Relaxed point defects in Lu2Mo4O15 (P21/c)

Each is one defect in a periodic cell, named by the atoms that it adds and removes. Nearby atoms may have rearranged, and its site needn't be the most stable one. Unless it was free, the lattice is the bulk crystal's, which may come from another functional.

One interstitial C atom (CLu8Mo16O60, charge +2), loosely relaxed in r2SCAN:
85
Lattice="-4.0483 0 -10.1052 6.7438 -9.4864 -0.008 -6.7438 -9.4864 0.008" pbc="T T T"
O -4.022 -0.168 -10.062
Mo -7.027 -7.009 -9.97
Mo -0.124 -7.048 -10.03
C -2.343 -12.513 -9.876
O -3.133 -13.041 -9.244
O -6.822 -10.924 -9.156
O -2.25 -3.245 -9.225
O -1.315 -15.366 -9.098
O -0.192 -11.113 -9.1
O -1.101 -5.974 -9.05
O 0.663 -8.307 -9.008
O -6.192 -8.108 -8.85
Mo -3.677 -8.528 -8.557
O -3.688 -6.798 -8.632
O -3.728 -16.473 -8.487
Mo -3.711 -18.203 -8.446
O -2.003 -8.955 -8.34
O -8.781 -9.095 -8.158
O -4.94 -4.47 -8.018
Lu -2.692 -4.939 -7.823
O -4.98 -14.255 -7.738
Lu -2.75 -14.739 -7.521
Lu -6.719 -9.682 -7.286
Lu -0.071 -9.716 -7.325
O -4.498 -9.165 -7.156
O 2.169 -9.356 -7.081
O -0.73 -13.907 -6.862
O -0.749 -4.207 -6.792
O -5.686 -11.603 -6.74
Mo 0.927 -13.382 -6.63
O 0.826 -11.653 -6.566
Mo -5.815 -13.323 -6.525
O -3.373 -3.375 -6.274
O -3.312 -13.005 -6.204
O -1.672 -10.637 -6.105
O -2.6 -6.304 -6.079
O -8.218 -10.682 -5.989
O -0.34 -8.025 -5.977
O -2.676 -16.008 -5.819
O -7.011 -8.032 -5.829
Mo -2.558 -11.787 -5.131
Mo -2.548 -2.279 -5.135
Mo -1.522 -7.178 -4.999
O -5.335 -4.731 -5.014
Mo -1.43 -16.735 -4.791
O -5.435 -13.869 -4.769
O -3.797 -10.951 -4.203
O 3.007 -10.834 -4.222
O -1.463 -12.583 -4.004
O -2.455 -8.311 -4.038
O -1.599 -3.198 -3.976
O 1.825 -7.264 -3.891
O -0.643 -6.045 -3.938
O -0.646 -15.464 -3.825
O -2.225 -17.888 -3.743
O -5.097 -7.418 -3.56
Mo -4.986 -5.678 -3.446
Mo 1.812 -5.571 -3.442
O -3.29 -5.407 -3.187
O -3.273 -14.669 -3.096
O -6.339 -9.835 -3.018
O 0.33 -9.546 -3.035
Lu 2.567 -9.075 -2.994
Lu -4.026 -9.226 -2.843
Lu -1.302 -4.678 -2.337
Lu -1.255 -13.956 -2.243
O 0.965 -14.476 -2.05
O 0.917 -5.227 -1.989
O -2.147 -10.068 -1.871
Mo -0.437 -10.293 -1.65
O 4.752 -10.315 -1.593
O -0.214 -2.812 -1.573
Mo -0.069 -1.094 -1.554
O -0.239 -12.028 -1.534
O 2.06 -10.529 -1.366
O -4.764 -10.778 -1.252
O 2.924 -7.84 -1.158
O -2.846 -3.451 -1.238
O -2.824 -12.98 -0.984
O -3.951 -7.946 -1.001
O -1.605 -15.6 -0.771
O -1.764 -6.146 -0.792
Mo 3.489 -11.346 -0.689
Mo -3.805 -11.857 -0.098
O -0.075 -9.407 -0.061

One interstitial C atom (CLu8Mo16O60, charge +4), loosely relaxed in r2SCAN:
85
Lattice="-4.0483 0 -10.1052 6.7438 -9.4864 -0.008 -6.7438 -9.4864 0.008" pbc="T T T"
O -4.113 -9.504 -10.028
Mo -0.151 -7.081 -10.035
Mo -7.583 -7.662 -9.479
O -2.404 -12.758 -9.255
O -1.328 -15.529 -9.164
C -4.776 -5.635 -9.202
O -2.287 -3.24 -9.224
O -0.182 -11.025 -9.055
O -6.895 -10.847 -9.054
O -1.047 -5.937 -9.071
O 0.706 -8.286 -8.916
O -3.846 -6.537 -8.898
O -6.023 -8.071 -8.715
Mo -4.008 -18.023 -8.617
Mo -3.758 -8.515 -8.59
O -3.847 -16.312 -8.53
O -8.765 -8.734 -8.541
O -2.062 -8.66 -8.359
O -4.769 -4.655 -8.281
O -4.98 -13.953 -7.962
Lu -2.768 -14.403 -7.852
Lu -2.413 -4.872 -7.755
Lu -0.074 -9.728 -7.271
O 2.245 -9.367 -7.192
O -4.38 -9.282 -7.191
O -0.502 -13.879 -7.105
Lu -6.64 -9.824 -7.128
O -0.676 -4.109 -6.739
Mo 1.067 -13.363 -6.632
Mo -5.702 -13.31 -6.512
O 0.852 -11.684 -6.423
O -5.628 -11.57 -6.386
O -3.499 -3.441 -6.393
O -3.336 -13.028 -6.208
O -1.678 -10.671 -6.174
O -2.621 -6.369 -6.164
O -2.489 -15.787 -6.135
O -1.619 -1.217 -6.138
O -7.032 -8.062 -5.915
O -0.318 -8.022 -5.93
Mo -2.535 -11.821 -5.153
Mo -2.622 -2.324 -5.221
O 1.317 -14.204 -5.066
Mo -1.488 -16.655 -4.982
Mo -1.562 -7.196 -4.992
O 1.361 -4.764 -4.965
O 2.947 -10.907 -4.322
O -3.743 -11.019 -4.181
O -2.487 -17.753 -4.066
O -1.433 -12.668 -4.088
O -2.509 -8.361 -4.106
O -1.653 -3.208 -4.064
O -0.665 -15.491 -3.89
O -0.813 -6.043 -3.863
O 1.669 -7.408 -3.526
O -5.082 -7.44 -3.432
Mo -5.096 -5.708 -3.393
Mo 1.704 -5.681 -3.368
O -6.277 -9.856 -3.108
O -3.423 -5.304 -3.142
O -3.375 -14.761 -3.049
O 0.451 -9.791 -3.046
Lu -4.025 -9.335 -2.833
Lu 2.691 -9.265 -2.839
Lu -1.372 -14.009 -2.281
Lu -1.438 -4.523 -2.271
O 0.845 -14.586 -1.991
O 0.773 -5.107 -2.007
O -2.017 -10.093 -1.879
O 4.693 -10.009 -1.947
Mo -0.376 -0.939 -1.708
O -0.276 -12.169 -1.598
Mo -0.331 -10.444 -1.64
O -0.378 -2.671 -1.59
O -4.734 -10.722 -1.17
O 3.755 -12.953 -1.08
O 1.977 -10.662 -1.148
O -3.633 -7.96 -1.071
O -2.833 -12.933 -0.967
O 2.827 -7.896 -1.034
O -1.655 -15.72 -0.852
O -0.004 -18.873 -0.132
Mo 2.815 -11.862 -0.101
Mo -3.832 -11.817 -0.074
O -1.372 -5.653 -0.134

One interstitial C atom (CLu8Mo16O60), loosely relaxed in r2SCAN:
85
Lattice="-4.0483 0 -10.1052 6.7438 -9.4864 -0.008 -6.7438 -9.4864 0.008" pbc="T T T"
Mo -0.141 -6.978 -10.07
Mo -6.896 -7.048 -10.01
O -2.378 -12.781 -9.271
O -2.347 -3.253 -9.261
O -6.829 -11.006 -9.159
O -1.136 -15.401 -9.114
O -0.09 -11.103 -9.078
O -1.101 -5.867 -9.115
O 0.667 -8.155 -8.999
O -6.054 -8.154 -8.885
O -3.681 -16.345 -8.664
Mo -3.64 -18.083 -8.586
Mo -3.678 -8.545 -8.582
O -3.659 -6.809 -8.635
O -1.995 -8.953 -8.375
O -8.711 -8.977 -8.277
O -4.992 -13.998 -8.066
O -4.895 -4.482 -8.1
Lu -2.746 -14.468 -7.885
Lu -2.693 -4.926 -7.865
Lu -0.044 -9.601 -7.418
Lu -6.705 -9.689 -7.345
O 2.227 -9.283 -7.241
O -4.462 -9.213 -7.169
O -0.755 -13.755 -6.894
O -0.743 -4.158 -6.917
Mo 0.944 -13.52 -6.674
Mo -5.79 -13.316 -6.666
O -5.73 -11.579 -6.608
O -3.412 -12.982 -6.293
O -3.443 -3.398 -6.277
O -1.613 -10.712 -6.222
O -2.603 -15.834 -6.125
C 0.804 -11.479 -6.127
O -8.268 -10.698 -6.138
O -2.531 -6.263 -6.098
O -7.058 -8.045 -5.92
O -0.335 -8.022 -5.936
O -5.28 -5.29 -5.3
Mo -2.615 -11.775 -5.242
Mo -2.479 -2.325 -5.195
O 0.933 -12.124 -5.086
O 1.317 -4.738 -5.079
Mo -1.531 -16.666 -4.996
Mo -1.53 -7.163 -4.969
O -3.815 -10.878 -4.332
O 3.158 -10.886 -4.215
O -1.603 -12.6 -4.069
O -2.522 -8.297 -4.076
O -1.444 -3.238 -4.097
O 4.285 -8.297 -4.032
O -0.74 -15.485 -3.927
O -0.669 -6.062 -3.86
O 1.724 -7.393 -3.597
Mo -4.985 -5.738 -3.541
Mo 1.721 -5.656 -3.493
O -5.135 -7.474 -3.4
O -3.294 -5.38 -3.255
O -3.35 -14.736 -3.224
O -6.319 -9.872 -3.054
O 0.489 -9.772 -3.029
Lu -4.071 -9.301 -2.806
Lu 2.708 -9.255 -2.793
O 0.9 -14.357 -2.286
Lu -1.333 -13.976 -2.345
Lu -1.358 -4.555 -2.297
O 0.892 -5.027 -2.087
O -2.063 -10.032 -1.961
O 4.679 -10.023 -1.867
Mo -0.387 -10.384 -1.644
Mo -0.388 -0.952 -1.631
O -0.36 -12.115 -1.505
O -0.388 -2.687 -1.491
O -4.714 -10.793 -1.236
O 2.052 -10.72 -1.157
O -2.921 -13.046 -1.065
O 2.855 -7.836 -1.085
O -2.962 -3.557 -1.089
O -3.861 -7.976 -0.999
O -1.617 -15.612 -0.89
O -1.646 -6.193 -0.856
Mo -3.853 -11.903 -0.129
Mo 2.874 -11.916 -0.112
O -6.708 -9.456 -0.08
O -0.047 -9.406 -0.087

One interstitial C atom (CLu8Mo16O60, charge +1, atomic moments summing to 0.9 μB), loosely relaxed in r2SCAN:
85
Lattice="-4.0483 0 -10.1052 6.7438 -9.4864 -0.008 -6.7438 -9.4864 0.008" pbc="T T T"
Mo -7.012 -7.011 -9.974
Mo -0.139 -7.02 -10.037
O -4.001 -0.142 -10.008
C -2.379 -12.511 -9.878
O -3.169 -13.039 -9.24
O -6.831 -10.912 -9.165
O -2.253 -3.247 -9.209
O -1.287 -15.347 -9.116
O -0.218 -11.118 -9.096
O -1.118 -5.934 -9.068
O 0.609 -8.259 -8.992
O -6.175 -8.096 -8.84
O -3.712 -16.461 -8.559
Mo -3.686 -8.53 -8.56
O -3.688 -6.797 -8.623
Mo -3.676 -18.204 -8.46
O -2.016 -8.959 -8.339
O -8.735 -9.049 -8.1
O -4.943 -4.472 -8.02
Lu -2.698 -4.938 -7.819
O -4.993 -14.283 -7.732
Lu -2.756 -14.761 -7.554
Lu -0.059 -9.717 -7.351
Lu -6.727 -9.683 -7.291
O -4.499 -9.18 -7.158
O 2.157 -9.365 -7.114
O -0.739 -13.91 -6.868
O -5.693 -11.62 -6.755
O -0.751 -4.222 -6.78
Mo 0.916 -13.382 -6.636
O 0.824 -11.656 -6.562
Mo -5.815 -13.339 -6.521
O -3.366 -3.376 -6.271
O -3.321 -13.011 -6.227
O -1.662 -10.652 -6.117
O -2.602 -6.292 -6.065
O -8.209 -10.687 -5.979
O -0.359 -8.031 -5.971
O -2.655 -16.022 -5.846
O -6.98 -8.037 -5.814
Mo -2.561 -11.796 -5.151
Mo -2.543 -2.28 -5.129
Mo -1.524 -7.17 -4.983
O -5.341 -4.717 -5.019
Mo -1.418 -16.743 -4.799
O -5.433 -13.88 -4.766
O -3.792 -10.946 -4.228
O 3.001 -10.841 -4.226
O -1.477 -12.604 -4.02
O -2.466 -8.299 -4.032
O -1.59 -3.194 -3.971
O 1.824 -7.283 -3.878
O -0.645 -6.038 -3.915
O -2.228 -17.888 -3.759
O -0.644 -15.467 -3.83
O -5.058 -7.386 -3.569
Mo -4.974 -5.652 -3.447
Mo 1.805 -5.589 -3.435
O -3.284 -5.363 -3.19
O -3.276 -14.684 -3.103
O 0.347 -9.55 -3.062
O -6.309 -9.704 -2.968
Lu 2.589 -9.093 -2.97
Lu -4.057 -9.238 -2.837
Lu -1.296 -4.628 -2.293
Lu -1.259 -13.961 -2.245
O 0.962 -14.468 -2.049
O 0.929 -5.246 -1.974
O -2.115 -10.053 -1.899
Mo -0.411 -10.291 -1.667
O -0.244 -12.032 -1.557
O 4.703 -10.349 -1.597
Mo -0.04 -1.113 -1.557
O -0.241 -2.855 -1.473
O 2.026 -10.521 -1.361
O -4.718 -10.831 -1.284
O 2.911 -7.818 -1.164
O -2.921 -3.501 -1.209
O -2.8 -13.006 -0.959
O -3.939 -7.957 -0.995
O -1.597 -15.595 -0.777
O -1.743 -6.168 -0.804
Mo 3.478 -11.353 -0.702
Mo -3.804 -11.877 -0.095
O -0.083 -9.395 -0.068

One interstitial C atom (CLu8Mo16O60, charge +3, atomic moments summing to 0.9 μB), loosely relaxed in r2SCAN:
85
Lattice="-4.0483 0 -10.1052 6.7438 -9.4864 -0.008 -6.7438 -9.4864 0.008" pbc="T T T"
O -4.104 -9.529 -10.081
Mo -0.199 -7.081 -9.983
C -1.231 -13.79 -9.89
O -1.191 -15.062 -9.522
O -2.075 -13.05 -9.318
O -6.996 -10.919 -9.166
O -2.386 -3.284 -9.235
O -0.002 -10.912 -9.134
O -1.12 -5.926 -9.051
O 0.672 -8.199 -8.886
O -6.229 -8.041 -8.886
O -3.652 -6.89 -8.662
O -3.652 -16.283 -8.567
Mo -3.679 -18.03 -8.499
Mo -3.589 -8.616 -8.518
O -1.933 -9.009 -8.183
O -8.744 -8.912 -8.216
O -4.988 -13.941 -7.994
O -4.952 -4.556 -8.035
Lu -2.718 -4.985 -7.82
Lu -2.831 -14.46 -7.64
Lu -6.806 -9.678 -7.287
Lu 0.029 -9.664 -7.226
O -4.553 -9.18 -7.182
O 2.254 -9.252 -7.126
O -0.708 -13.946 -6.924
O -0.779 -4.205 -6.864
Mo 0.938 -13.415 -6.648
Mo -5.853 -13.277 -6.627
O 0.852 -11.682 -6.642
O -5.813 -11.544 -6.597
O -3.318 -12.851 -6.283
O -3.424 -3.427 -6.241
O -2.604 -6.35 -6.068
O -1.617 -1.174 -6.071
O -2.674 -15.814 -5.94
O -1.545 -10.588 -5.947
O -7.106 -8.002 -5.876
O -0.273 -7.981 -5.875
Mo -2.538 -11.752 -5.114
Mo -2.614 -2.271 -5.149
O 1.358 -14.211 -5.002
O -5.356 -14.111 -5.03
Mo -1.509 -7.153 -4.955
Mo -1.53 -16.647 -4.883
O -3.84 -10.939 -4.249
O 2.96 -10.845 -4.209
O -1.542 -12.635 -3.966
O -2.426 -8.283 -3.972
O -1.595 -3.134 -3.975
O 4.312 -8.287 -3.897
O -0.688 -5.943 -3.922
O -0.68 -15.474 -3.838
O -5.055 -7.398 -3.527
O 1.655 -7.279 -3.534
Mo 1.721 -5.536 -3.452
Mo -5.055 -5.659 -3.419
O -3.358 -14.686 -3.12
O -6.414 -9.736 -3.112
O -3.372 -5.283 -3.085
Lu -4.05 -9.284 -2.921
O 0.412 -9.745 -2.845
Lu 2.595 -9.13 -2.834
Lu -1.36 -4.582 -2.357
Lu -1.345 -14.016 -2.209
O 0.838 -4.812 -2.108
O 0.878 -14.543 -2.002
O -2.217 -10.115 -1.858
O 4.658 -9.909 -1.621
Mo -0.121 -0.888 -1.611
Mo -0.524 -10.418 -1.538
O -0.344 -12.135 -1.423
O -4.919 -10.918 -1.341
O 2.308 -10.942 -1.287
O -1.038 -2.569 -1.296
O -3.893 -8.052 -1.024
O -1.574 -6.443 -1.019
O -1.726 -15.727 -0.87
O -2.923 -13.037 -0.947
O 2.746 -7.989 -0.935
Mo 3.879 -11.304 -0.684
O 3.685 -13.385 -0.643
Mo -3.941 -11.91 -0.114
Mo -2.843 -7.089 -0.054
O -6.659 -9.369 -0.042

One interstitial C atom (CLu16Mo32O120, charge -2), relaxed in r2SCAN:
169
Lattice="2.6955 -9.4864 -10.1133 -2.6955 -9.4864 10.1133 -10.7921 0 -10.0972" pbc="T T T"
Mo -7.71 -8.579 -18.632
O -8.521 -9.227 -17.234
O -5.643 -10.663 -16.2
Mo -6.603 -11.787 -15.26
O -7.823 -10.937 -14.329
O -6.541 -8.292 -14.165
O -9.071 -7.384 -13.642
Mo -9.066 -5.65 -13.547
O -3.564 -10.223 -13.427
O -7.39 -5.248 -13.289
Lu -8.077 -9.278 -12.874
Lu -1.572 -9.304 -12.863
O -9.884 -14.478 -12.19
O -6.158 -10.038 -12.073
O -9.893 -5.021 -12.141
Mo -4.447 -10.431 -11.852
O -4.44 -12.186 -11.514
O -3.43 -8.684 -11.457
O -1.956 -10.888 -11.336
O -8.78 -10.767 -11.284
O -0.932 -7.831 -11.236
O -7.028 -13.076 -11.14
O -7.98 -7.919 -11.104
O -6.982 -3.547 -11.128
O -5.735 -6.16 -10.938
C -3.864 -9.247 -10.299
Mo -1.159 -11.966 -10.19
Mo -7.947 -11.921 -10.204
Mo -7.927 -2.417 -10.185
Mo -6.949 -7.013 -9.991
O -9.15 -12.772 -9.243
O -2.365 -12.8 -9.216
O -9.137 -3.254 -9.223
O -7.85 -15.393 -9.067
O -6.893 -11.069 -9.083
O -0.096 -11.059 -9.111
O -7.926 -5.85 -9.112
O 0.766 -8.15 -8.897
O -6.183 -8.099 -8.829
O -3.643 -6.76 -8.656
O -10.38 -16.323 -8.601
O -10.444 -6.831 -8.588
Mo -10.422 -8.57 -8.493
Mo -3.61 -8.542 -8.523
O -8.722 -18.469 -8.268
O -8.755 -8.967 -8.227
O -1.83 -8.826 -8.212
O -4.955 -13.97 -8.01
O -4.96 -4.431 -8.041
Lu -2.704 -5.002 -7.87
Lu -9.452 -14.44 -7.833
Lu -2.714 -14.439 -7.818
Lu -9.461 -4.942 -7.821
Lu -0.04 -9.644 -7.371
Lu -6.692 -9.707 -7.333
O -4.521 -9.483 -7.302
O -11.265 -9.204 -7.096
O -7.478 -13.759 -6.875
O -0.728 -13.708 -6.893
O -7.462 -4.205 -6.894
Mo -5.802 -13.353 -6.609
Mo 0.95 -13.305 -6.646
O 0.959 -11.575 -6.559
Mo -5.779 -3.815 -6.634
O -5.823 -11.63 -6.481
O -5.757 -2.077 -6.544
O -10.098 -12.94 -6.228
O -3.371 -12.936 -6.244
O -3.366 -3.478 -6.239
O -10.124 -3.445 -6.244
O -9.354 -15.783 -6.062
O -2.607 -15.805 -6.05
O -8.327 -10.665 -6.079
O -1.574 -10.662 -6.071
O -9.298 -6.313 -6.061
O -2.515 -6.308 -6.054
O -7.074 -17.478 -5.931
O -7.053 -8.055 -5.87
O -0.243 -8.027 -5.842
Mo -2.549 -11.78 -5.158
Mo -2.518 -2.335 -5.156
O 1.34 -14.226 -5.057
Mo -9.275 -11.787 -5.138
Mo -8.28 -16.64 -4.961
O -5.387 -14.232 -5.013
O -5.395 -4.746 -5.048
O 1.343 -4.733 -5.038
Mo -8.249 -7.175 -4.931
Mo -1.48 -7.184 -4.933
O -10.476 -10.923 -4.185
O -3.752 -10.922 -4.198
O -3.68 -1.458 -4.2
O -1.505 -12.652 -4.037
O -8.215 -12.642 -4.018
O -9.212 -8.294 -3.987
O -2.448 -8.316 -4.003
O -8.269 -3.192 -4.034
O -1.452 -3.199 -4.038
O -7.474 -15.489 -3.859
O -0.718 -15.542 -3.835
O -7.425 -6.025 -3.847
O -0.671 -6.034 -3.828
O -5.107 -16.885 -3.608
O -5.018 -7.402 -3.576
O -11.784 -7.394 -3.549
Mo -11.746 -5.653 -3.461
Mo -4.997 -5.662 -3.469
Mo -5.017 -15.162 -3.438
O -3.332 -14.812 -3.155
O -10.071 -5.28 -3.192
O -3.318 -5.278 -3.201
O -6.295 -9.752 -2.97
O 0.443 -9.749 -2.969
Lu -10.812 -9.264 -2.768
Lu -4.045 -9.265 -2.782
Lu -1.34 -14.013 -2.272
Lu -1.338 -4.528 -2.254
Lu -8.094 -14.019 -2.244
Lu -8.06 -4.479 -2.228
O -5.867 -14.519 -2.052
O -5.824 -5.046 -2.064
O -2.075 -0.571 -1.891
O -8.807 -10.009 -1.842
O -2.068 -10.009 -1.842
Mo -7.131 -10.396 -1.577
Mo -0.387 -10.394 -1.578
Mo -0.411 -0.921 -1.596
O -7.105 -12.134 -1.477
O -0.369 -12.133 -1.492
O -0.352 -2.662 -1.479
O -11.432 -10.756 -1.168
O -4.713 -10.753 -1.181
O -2.943 -13.032 -1.055
O -10.659 -7.904 -1.003
O -3.934 -7.911 -1.006
O -2.898 -3.644 -0.978
O -8.398 -6.188 -0.838
O -1.657 -6.219 -0.844
O -1.506 -15.555 -0.736
Mo -3.886 -11.912 -0.098
O -6.751 -9.481 0.01
O -0.016 -9.483 0.014
Mo -2.743 -16.476 0.118
Mo -2.87 -7.056 0.111
Mo -9.6 -7.043 0.112
O -5.085 -12.767 0.853
O -3.763 -15.351 0.997
O -2.824 -11.053 1.019
O -9.552 -11.043 1.034
O -3.815 -5.93 1.058
O -8.779 -8.196 1.204
O -2.053 -8.208 1.203
O -6.382 -6.829 1.492
Mo -6.366 -8.565 1.596
O -4.689 -8.956 1.855
O -0.894 -13.962 2.09
O -0.91 -4.46 2.069
Lu -9.446 -9.693 2.815
Lu -2.705 -9.701 2.801
O -7.2 -9.196 2.994
O -3.402 -13.699 3.208
Mo -1.732 -13.314 3.482
O -1.706 -11.575 3.567
O -4.276 -10.692 3.996
O -3.069 -8.071 4.239
Mo -4.267 -7.199 5.194
O -5.249 -8.308 6.108
O -2.243 -9.762 7.132
O -2.698 -9.486 10.095

One interstitial C atom (CLu16Mo32O120, charge -1, atomic moments summing to 0.7 μB), loosely relaxed in r2SCAN:
169
Lattice="2.6955 -9.4864 -10.1133 -2.6955 -9.4864 10.1133 -10.7921 0 -10.0972" pbc="T T T"
Mo -7.71 -8.568 -18.624
O -8.531 -9.214 -17.226
O -5.645 -10.66 -16.204
Mo -6.601 -11.788 -15.268
O -7.812 -10.932 -14.329
O -6.543 -8.286 -14.159
O -9.074 -7.376 -13.631
Mo -9.061 -5.64 -13.543
O -3.51 -10.16 -13.403
O -7.383 -5.246 -13.287
Lu -8.088 -9.272 -12.887
Lu -1.473 -9.287 -12.89
O -9.89 -14.487 -12.189
O -6.117 -10.049 -12.09
O -9.887 -5.001 -12.141
Mo -4.424 -10.459 -11.889
O -4.416 -12.201 -11.576
O -8.757 -10.762 -11.29
O -2.031 -10.775 -11.284
O -3.634 -8.554 -11.344
O -1.006 -7.858 -11.2
O -7.01 -13.07 -11.142
O -7.946 -7.92 -11.11
O -6.978 -3.541 -11.131
O -5.729 -6.147 -10.92
C -3.936 -9.232 -10.283
Mo -7.938 -11.92 -10.205
Mo -1.192 -11.919 -10.204
Mo -7.926 -2.415 -10.186
Mo -6.92 -7.032 -9.983
O -9.142 -12.763 -9.24
O -2.376 -12.784 -9.238
O -9.13 -3.271 -9.232
O -7.858 -15.395 -9.069
O -6.88 -11.062 -9.09
O -0.13 -11.044 -9.104
O -7.891 -5.901 -9.062
O -6.102 -8.161 -8.874
O 0.718 -8.156 -8.889
O -10.402 -16.315 -8.597
O -10.435 -6.822 -8.607
Mo -10.406 -8.56 -8.506
O -3.702 -6.747 -8.537
Mo -3.639 -8.501 -8.425
O -8.726 -18.452 -8.258
O -8.732 -8.947 -8.244
O -1.9 -8.853 -8.198
O -4.953 -13.972 -8.013
O -4.949 -4.392 -8.034
Lu -9.451 -14.434 -7.835
Lu -2.713 -14.438 -7.824
Lu -9.457 -4.943 -7.823
Lu -2.695 -4.941 -7.832
Lu -6.715 -9.713 -7.323
Lu -0.017 -9.657 -7.34
O -4.517 -9.402 -7.175
O -11.245 -9.196 -7.109
O -7.476 -13.746 -6.882
O -0.728 -13.699 -6.903
O -7.465 -4.189 -6.893
Mo -5.8 -13.349 -6.614
Mo 0.951 -13.307 -6.649
O 0.967 -11.573 -6.565
Mo -5.785 -3.797 -6.626
O -5.811 -11.621 -6.5
O -5.758 -2.062 -6.516
O -10.099 -12.937 -6.228
O -3.372 -12.941 -6.238
O -3.354 -3.458 -6.223
O -10.125 -3.45 -6.246
O -9.346 -15.772 -6.059
O -2.591 -15.805 -6.061
O -8.333 -10.658 -6.08
O -1.58 -10.663 -6.085
O -9.315 -6.313 -6.063
O -2.513 -6.296 -6.042
O -7.078 -17.481 -5.923
O -7.065 -8.046 -5.895
O -0.258 -8.026 -5.852
Mo -2.544 -11.784 -5.157
O 1.336 -14.228 -5.061
Mo -9.28 -11.784 -5.138
O -5.391 -4.741 -5.053
Mo -2.487 -2.323 -5.149
Mo -8.279 -16.634 -4.957
O -12.138 -14.214 -5.021
O -5.396 -14.24 -5.021
Mo -8.261 -7.179 -4.944
Mo -1.477 -7.173 -4.922
O -10.485 -10.928 -4.184
O -3.739 -10.925 -4.193
O -3.65 -1.456 -4.178
O -1.489 -12.65 -4.042
O -8.218 -12.639 -4.021
O -9.217 -8.304 -4.001
O -2.445 -8.305 -3.999
O -8.258 -3.183 -4.038
O -1.417 -3.19 -4.042
O -7.462 -15.493 -3.851
O -7.43 -6.031 -3.861
O -0.716 -15.532 -3.843
O -0.664 -6.025 -3.821
O -5.088 -16.892 -3.572
O -11.787 -7.397 -3.553
O -5.014 -7.4 -3.59
Mo -11.753 -5.657 -3.463
Mo -4.992 -5.662 -3.476
Mo -5.021 -15.161 -3.438
O -3.338 -14.798 -3.164
O -10.077 -5.281 -3.197
O -3.314 -5.271 -3.204
O -6.294 -9.744 -2.973
O 0.448 -9.748 -2.975
Lu -10.812 -9.266 -2.767
Lu -4.047 -9.26 -2.783
Lu -1.341 -14.006 -2.271
Lu -8.077 -4.52 -2.251
Lu -1.338 -4.516 -2.255
Lu -8.092 -14.004 -2.247
O -5.863 -14.509 -2.053
O -5.831 -5.054 -2.074
O -2.082 -0.567 -1.867
O -8.809 -10.004 -1.843
O -2.064 -10.005 -1.844
Mo -7.131 -10.387 -1.58
Mo -0.384 -10.391 -1.582
Mo -0.41 -0.917 -1.581
O -7.103 -12.125 -1.48
O -0.363 -12.129 -1.493
O -0.358 -2.655 -1.462
O -11.439 -10.754 -1.164
O -4.707 -10.743 -1.18
O -2.94 -13.026 -1.053
O -10.667 -7.907 -1.003
O -3.925 -7.899 -1.013
O -2.94 -3.563 -1.037
O -1.558 -15.574 -0.755
O -8.401 -6.198 -0.841
O -1.663 -6.185 -0.839
Mo -3.877 -11.898 -0.099
O -0.012 -18.965 -0.005
O -6.749 -9.473 0.007
O -0.002 -9.476 0.005
Mo -2.781 -16.481 0.124
Mo -9.607 -7.047 0.112
Mo -2.868 -7.043 0.108
O -5.075 -12.75 0.861
O -3.808 -15.373 1.017
O -9.558 -11.043 1.04
O -2.81 -11.044 1.015
O -3.818 -5.918 1.052
O -8.783 -8.195 1.203
O -2.043 -8.194 1.194
O -6.379 -6.826 1.49
Mo -6.359 -8.562 1.593
O -4.68 -8.951 1.855
O -0.894 -13.949 2.089
O -0.91 -4.463 2.066
Lu -9.44 -9.685 2.813
Lu -2.688 -9.691 2.79
O -7.194 -9.194 2.991
O -3.398 -13.682 3.215
Mo -1.721 -13.301 3.486
O -1.694 -11.563 3.569
O -4.256 -10.677 4.003
O -3.041 -8.053 4.225
Mo -4.245 -7.191 5.178
O -5.215 -8.313 6.096
O -2.255 -9.76 7.142
